Relaxed surfaces of InNi2O4 (Fd-3m)

Miller indices refer to the conventional cell with roughly a = 8.5 Å. A slab's termination, or an adsorbate's site, needn't be the most stable one. Unless it was free, the lattice is the bulk crystal's, which may come from another functional.

A (100) slab (12 In, 24 Ni and 48 O atoms, net moment 36 μB), relaxed in r2SCAN:
84
Lattice="8.4907 0 0 0 8.4907 0 0 0 27.076" pbc="T T F"
O 0.36 2.405 7.961
O 6.008 8.208 7.961
O 2.305 0.236 8.114
O 4.063 1.887 8.114
O 6.582 4.4 8.106
O 8.277 6.213 8.106
In 7.429 1.061 8.212
Ni 2.204 2.132 8.321
Ni 0.054 4.31 8.284
Ni 6.314 6.303 8.284
Ni 4.164 8.481 8.321
O 2.104 4.033 8.501
O 4.264 6.58 8.501
In 5.176 3.314 9.088
In 1.192 7.299 9.088
O 8.34 0.139 10.071
O 6.519 1.984 10.071
O 2.01 2.244 10.309
O 0.223 4.135 10.28
Ni 2.151 4.224 10.348
Ni 4.217 6.39 10.348
O 6.145 6.478 10.28
O 4.358 8.37 10.309
Ni 0.059 2.169 10.428
O 4.066 4.368 10.446
O 2.302 6.245 10.446
Ni 6.309 8.444 10.428
In 7.429 5.307 11.378
In 3.184 1.061 11.483
O 2.22 4.346 12.282
O 4.148 6.267 12.282
O 6.529 0.169 12.385
O 8.33 1.953 12.385
Ni 6.377 2.125 12.495
O 6.289 4.068 12.539
Ni 4.269 4.238 12.454
Ni 2.099 6.375 12.454
O 0.079 6.545 12.539
Ni 8.482 8.488 12.495
O 4.43 2.219 12.611
O 1.938 8.394 12.611
In 1.051 3.184 13.538
In 5.317 7.429 13.538
O 6.289 2.3 14.537
O 4.43 4.149 14.465
O 1.938 6.465 14.465
O 0.079 8.313 14.537
Ni 4.269 2.13 14.622
Ni 6.377 4.243 14.581
Ni 8.482 6.371 14.581
Ni 2.099 8.483 14.622
O 8.33 4.415 14.691
O 6.529 6.199 14.691
O 4.148 0.101 14.794
O 2.22 2.022 14.794
In 3.184 5.307 15.593
In 7.429 1.061 15.698
O 2.302 0.123 16.63
O 4.066 2 16.63
Ni 0.059 4.199 16.648
Ni 6.309 6.415 16.648
Ni 2.151 2.144 16.728
Ni 4.217 8.469 16.728
O 0.223 2.233 16.796
O 2.01 4.124 16.767
O 4.358 6.489 16.767
O 6.145 8.381 16.796
O 6.519 4.384 17.005
O 8.34 6.229 17.005
In 5.176 3.054 17.988
In 1.192 7.56 17.988
O 2.104 2.335 18.575
O 4.264 8.278 18.575
Ni 6.314 0.065 18.792
Ni 0.054 2.058 18.792
Ni 2.204 4.236 18.755
Ni 4.164 6.378 18.755
In 7.429 5.307 18.864
O 8.277 0.155 18.97
O 6.582 1.968 18.97
O 4.063 4.481 18.962
O 2.305 6.132 18.962
O 0.36 3.963 19.115
O 6.008 6.65 19.115

A (100) slab (6 In, 12 Ni and 24 O atoms, net moment 18 μB), relaxed in r2SCAN with the first 14 atoms held:
42
Lattice="6.0038 0 0 0 6.0038 0 0 0 26.1428" pbc="T T F"
O 3.183 3.002 11.415
O 5.823 3.002 11.415
Ni 4.503 1.501 11.543
Ni 4.503 4.503 11.543
O 3.183 0 11.672
O 5.823 0 11.672
In 1.501 3.002 12.605
O 4.503 1.32 13.538
O 4.503 4.684 13.538
Ni 0 0 13.666
Ni 3.002 0 13.666
O 1.501 1.32 13.794
O 1.501 4.684 13.794
In 4.503 3.002 14.727
O 0.329 0 7.366
O 2.673 0 7.366
Ni 1.501 1.512 7.539
Ni 1.501 4.492 7.539
O 0.282 3.002 7.625
O 2.72 3.002 7.625
In 4.503 0 8.278
O 1.501 1.739 9.511
O 4.503 1.695 9.512
Ni 3.003 3.002 9.481
Ni 6.003 3.002 9.481
O 1.501 4.265 9.511
O 4.503 4.309 9.512
In 1.501 0 10.565
Ni 1.501 1.59 15.743
Ni 1.501 4.414 15.743
O 0.238 0 15.964
O 2.764 0 15.964
O 0.148 3.002 15.958
O 2.854 3.002 15.958
In 4.503 0 17.023
In 1.501 0 17.968
Ni 3.076 3.002 17.97
Ni 5.929 3.002 17.97
O 4.503 1.722 18.148
O 4.503 4.282 18.148
O 1.501 1.885 18.234
O 1.501 4.119 18.234

A (311) slab (8 In, 16 Ni and 32 O atoms, net moment 24 μB), relaxed in r2SCAN with the first 24 atoms held:
56
Lattice="6.0038 0 0 -3.0019 9.9562 0 0 0 24.056" pbc="T T F"
O 0.181 0.96 10.254
O 2.821 0.96 10.254
O -1.501 6.102 10.331
O 1.501 5.992 10.563
In 4.503 4.073 10.69
Ni 1.501 2.263 11.01
Ni 0 7.241 11.01
Ni 3.002 7.241 11.01
In 4.503 0.453 11.33
O -1.501 8.489 11.457
O 1.501 8.38 11.689
O 0.181 3.566 11.766
O 2.821 3.566 11.766
Ni 1.501 4.978 12.29
O 0.181 6.39 12.814
O 2.821 6.39 12.814
O 1.501 1.576 12.891
O 4.503 1.467 13.123
In -1.501 9.504 13.25
Ni 0 2.715 13.57
Ni 3.002 2.715 13.57
Ni 1.501 7.693 13.57
In -1.501 5.883 13.89
O 1.501 3.964 14.017
Ni 4.503 4.336 7.512
O 4.503 0.796 7.694
O -0.171 5.632 7.65
O 3.173 5.632 7.65
O 1.501 0.545 8.081
In 1.501 8.841 8.274
Ni 0.031 1.753 8.438
Ni 2.971 1.753 8.438
Ni -1.501 6.816 8.474
In 1.501 5.059 8.702
O 4.503 3.022 8.831
O 1.501 2.989 8.947
O -0.183 8.127 9.142
O 3.184 8.127 9.142
Ni -1.501 9.529 9.705
O 0.251 9.07 14.219
O 2.751 9.07 14.219
O 4.503 3.852 14.291
Ni 4.503 0.404 14.764
O -0.253 1.681 15.294
O 3.255 1.681 15.294
O -1.501 7.188 15.564
O 1.501 6.958 15.69
In 1.501 4.87 15.969
Ni -0.028 8.334 16.039
Ni 3.03 8.334 16.039
Ni 4.503 2.857 16.056
O 1.501 9.447 16.391
In 1.501 1.747 16.554
O -1.501 9.561 16.57
O 0.096 3.541 16.856
O 2.906 3.541 16.856

A (210) slab (12 In, 24 Ni and 48 O atoms, net moment 36 μB), relaxed in r2SCAN with the first 34 atoms held:
84
Lattice="8.4907 0 0 -4.2453 9.4929 0 0 0 25.9606" pbc="T T F"
O 0.128 8.486 10.853
Ni 0 3.797 11.024
O 6.496 3.969 10.967
Ni 2.123 8.544 11.024
O 1.995 3.625 11.082
O 4.117 8.601 11.196
In 5.307 2.373 11.499
O -0.128 5.638 11.802
O 1.995 1.121 11.916
O 6.496 0.777 12.031
Ni 0 0.949 11.974
Ni -2.123 5.696 11.974
O 4.373 5.753 12.146
In -1.061 9.018 12.448
O 0.128 2.791 12.751
Ni 2.123 2.848 12.923
Ni 4.245 7.594 12.923
O 2.251 7.766 12.866
O -2.251 7.422 12.98
O 4.117 2.905 13.095
In 1.061 6.17 13.398
O 4.117 9.436 13.7
O 6.24 4.918 13.815
Ni 6.368 0 13.872
O 2.251 4.575 13.93
Ni 4.245 4.746 13.872
O 4.373 0.057 14.044
In -1.061 3.322 14.347
O 4.373 6.588 14.65
Ni 4.245 1.899 14.822
O 2.251 2.07 14.764
Ni -2.123 6.645 14.822
O 6.24 1.727 14.879
O -0.128 6.702 14.993
O 2.151 6.574 7.092
In 1.51 4.919 7.97
O 3.762 8.798 8.064
O 6.288 3.034 8.212
Ni 1.972 7.963 8.231
Ni 4.302 3.009 8.344
O 2.37 3.107 8.287
O 0.091 7.803 8.419
In 7.447 1.348 8.622
O 4.572 4.785 8.979
O 2.29 0.221 9.121
Ni -2.082 4.741 9.149
Ni 4.109 0.021 9.212
O 5.948 0.019 9.223
O -0.175 4.888 9.23
In -3.276 8.148 9.423
O 4.086 1.814 9.88
O 2.045 6.778 9.915
Ni 2.095 1.958 10.011
O -2.103 6.489 9.963
Ni -0.04 6.716 10.041
O 0.119 1.949 10.213
In 3.261 5.206 10.541
In 1.065 0.497 15.273
O 4.179 3.729 15.615
Ni 2.145 3.802 15.753
O -2.008 8.39 15.791
Ni 0.027 8.526 15.823
O 2.055 8.709 15.811
O 0.138 3.987 15.864
In 3.287 7.142 16.339
O 4.41 0.892 16.612
Ni 6.344 0.997 16.689
Ni 0.002 5.693 16.709
O 2.118 5.522 16.823
O -2.123 5.887 16.786
O -0.184 1.067 16.918
In 5.25 4.23 17.36
O 1.72 2.758 17.504
Ni -0.119 2.902 17.544
O -0.18 7.406 17.465
Ni -1.997 7.595 17.612
O 6.556 2.673 17.692
O 4.603 7.674 17.882
In 3.314 1.601 18.179
Ni 0.485 0.001 18.303
O 0.093 4.617 18.297
Ni 2.047 4.424 18.433
O -1.946 9.312 18.629
O 3.821 3.607 18.766

A (331) slab (12 In, 24 Ni and 48 O atoms, net moment 36 μB), relaxed in r2SCAN with the first 31 atoms held:
84
Lattice="6.0038 0 0 3.0019 13.085 0 0 0 26.0651" pbc="T T F"
In 1.501 3.788 11.066
O 4.503 9.38 11.104
O 7.505 9.131 11.162
O 3.183 2.63 11.339
O 5.823 2.63 11.339
Ni 3.002 0.689 11.796
Ni 6.004 0.689 11.796
Ni 7.505 7.231 11.796
O 3.183 11.832 12.254
O 5.823 11.832 12.254
O 1.501 5.331 12.43
O 4.503 5.082 12.489
In 7.505 10.675 12.527
Ni 4.503 3.099 12.77
In 4.503 8.609 13.014
O 1.501 0.867 13.11
O 4.503 1.116 13.051
O 2.821 7.451 13.287
O 6.185 7.451 13.287
Ni 3.002 5.509 13.744
Ni 6.004 5.509 13.744
Ni 4.503 12.052 13.744
O 3.183 3.568 14.202
O 5.823 3.568 14.202
O 7.505 9.903 14.437
O 4.503 10.152 14.378
In 1.501 2.41 14.475
Ni 7.505 7.92 14.718
In 4.503 0.344 14.962
O 1.501 5.937 14.999
O 4.503 5.688 15.058
O 2.428 5.977 7.436
O 5.676 6.097 7.683
In 3.987 7.21 7.685
O 3.267 12.541 7.708
Ni 2.66 4.166 8.109
Ni 5.66 4.257 8.126
Ni 4.212 10.899 8.116
O 2.76 2.3 8.437
O 5.525 2.382 8.411
O 4.537 8.992 8.399
In 1.13 1.112 8.645
O 7.665 8.489 8.594
Ni 7.305 6.61 8.824
In 7.585 12.144 8.975
O 5.833 11.109 9.212
O 1.166 4.732 9.262
O 4.139 4.29 9.39
O 3.007 10.771 9.625
Ni 6.068 9.075 9.739
Ni 4.32 2.428 9.832
Ni 3 8.939 9.885
O 2.992 7.065 10.146
O 6.239 7.076 10.283
O 4.491 0.58 10.375
O 1.425 0.309 10.567
In 4.602 5.888 10.635
Ni 4.505 11.387 10.837
O 3.146 12.22 15.251
O 5.859 12.228 15.348
Ni 4.446 3.801 15.654
Ni 2.973 10.296 15.723
Ni 5.897 10.347 15.683
O 5.93 8.538 15.931
O 4.342 1.928 16.177
O 2.793 8.411 16.196
O 1.306 1.641 16.458
In 4.469 7.135 16.679
Ni 4.348 12.694 16.736
O 4.406 10.723 16.875
O 2.812 3.733 17.022
In 1.447 5.343 17.059
O 7.349 10.421 17.078
O 5.737 3.949 17.205
Ni 7.217 8.442 17.387
Ni 2.86 1.972 17.53
Ni 5.748 2.064 17.565
O 6.287 6.862 17.85
O 5.893 0.245 17.96
O 3.288 6.055 18.019
In 7.261 12.182 18.047
O 2.605 0.217 18.103
Ni 4.127 4.379 18.301
O 4.294 2.415 18.666

A (311) slab (16 In, 32 Ni and 64 O atoms, net moment 48 μB), relaxed in r2SCAN:
112
Lattice="10.3989 0 0 3.4663 11.4964 0 0 0 24.5801" pbc="T T F"
O 7.301 1.293 7.638
Ni 6.232 5.985 7.559
O 7.153 4.37 7.724
O 9.7 9.268 7.658
O 7.893 6.8 7.784
O 2.644 7.047 7.837
O 0.966 1.26 7.995
In 9.335 1.74 8.092
O 1.798 4.018 8.071
In 11.139 7.752 8.104
O 3.584 10.034 8.23
Ni 3.261 5.252 8.434
Ni 2.493 2.343 8.492
Ni 8.646 5.227 8.478
Ni 4.148 8.171 8.48
Ni 10.704 10.887 8.509
In 6.156 2.74 8.599
Ni 5.12 11.051 8.56
In 7.973 8.712 8.667
O 3.199 0.606 8.823
O 4.148 3.308 8.818
O 4.945 6.339 8.829
O 5.981 9.334 8.913
O 9.457 3.608 9.025
O 10.228 6.085 9.046
O 8.842 0.253 9.449
O 11.596 9.337 9.391
Ni 11.233 4.404 9.652
Ni 13.147 10.18 9.901
O 9.725 11.195 10.231
O 1.874 2.809 10.329
O 2.633 5.246 10.329
O 7.963 5.387 10.354
O 3.629 8.548 10.361
O 4.36 11.015 10.413
O 6.988 2.659 10.54
In 4.309 0.292 10.579
In 6.001 5.977 10.636
O 8.794 8.344 10.56
Ni 3.436 3.662 10.999
Ni 8.582 3.681 10.974
Ni 9.538 6.546 10.973
Ni 5.343 9.37 11.016
Ni 7.769 0.773 11.051
Ni 10.463 9.404 11.056
In 0.732 1.379 11.279
O 10.23 4.669 11.339
In 2.659 7.031 11.399
O 12.167 10.457 11.53
O 9.232 2.02 11.632
O 4.238 2.067 11.658
O 4.978 4.538 11.681
O 11.12 7.569 11.674
O 6.144 7.682 11.736
O 6.948 10.318 11.756
Ni 6.006 2.882 12.285
Ni 7.859 8.615 12.295
O 6.917 1.179 12.824
O 7.721 3.814 12.844
O 2.745 3.928 12.906
O 8.888 6.958 12.899
O 9.627 9.429 12.922
O 4.633 9.477 12.948
O 1.698 1.04 13.05
In 11.207 4.465 13.181
O 3.635 6.827 13.241
In 13.133 10.117 13.301
Ni 3.403 2.093 13.524
Ni 6.097 10.723 13.529
Ni 8.523 2.127 13.564
Ni 4.328 4.951 13.607
Ni 5.283 7.815 13.606
Ni 10.429 7.835 13.581
In 7.864 5.519 13.944
O 5.071 3.152 14.02
O 6.877 8.837 14.04
In 9.556 11.205 14.001
O 9.505 0.481 14.167
O 10.236 2.949 14.219
O 5.902 6.109 14.226
O 4.14 0.302 14.349
O 11.232 6.251 14.251
O 11.992 8.687 14.251
Ni 0.718 1.317 14.68
Ni 2.633 7.093 14.928
O 5.023 11.243 15.131
O 2.269 2.16 15.189
O 3.637 5.411 15.535
O 4.408 7.888 15.555
O 7.884 2.162 15.667
O 8.921 5.158 15.752
O 9.717 8.188 15.762
O 10.666 10.891 15.757
In 5.892 2.784 15.913
Ni 8.745 0.445 16.02
In 7.709 8.756 15.981
Ni 3.161 0.609 16.071
Ni 9.717 3.325 16.1
Ni 10.604 6.244 16.146
Ni 5.22 6.269 16.102
Ni 11.373 9.153 16.089
O 10.281 1.462 16.35
In 2.727 3.744 16.476
O 12.067 7.479 16.509
In 4.531 9.756 16.488
O 12.899 10.236 16.585
O 11.221 4.449 16.743
O 5.972 4.696 16.796
O 4.165 2.228 16.922
O 6.712 7.126 16.856
O 6.564 10.203 16.942
Ni 7.634 5.511 17.022
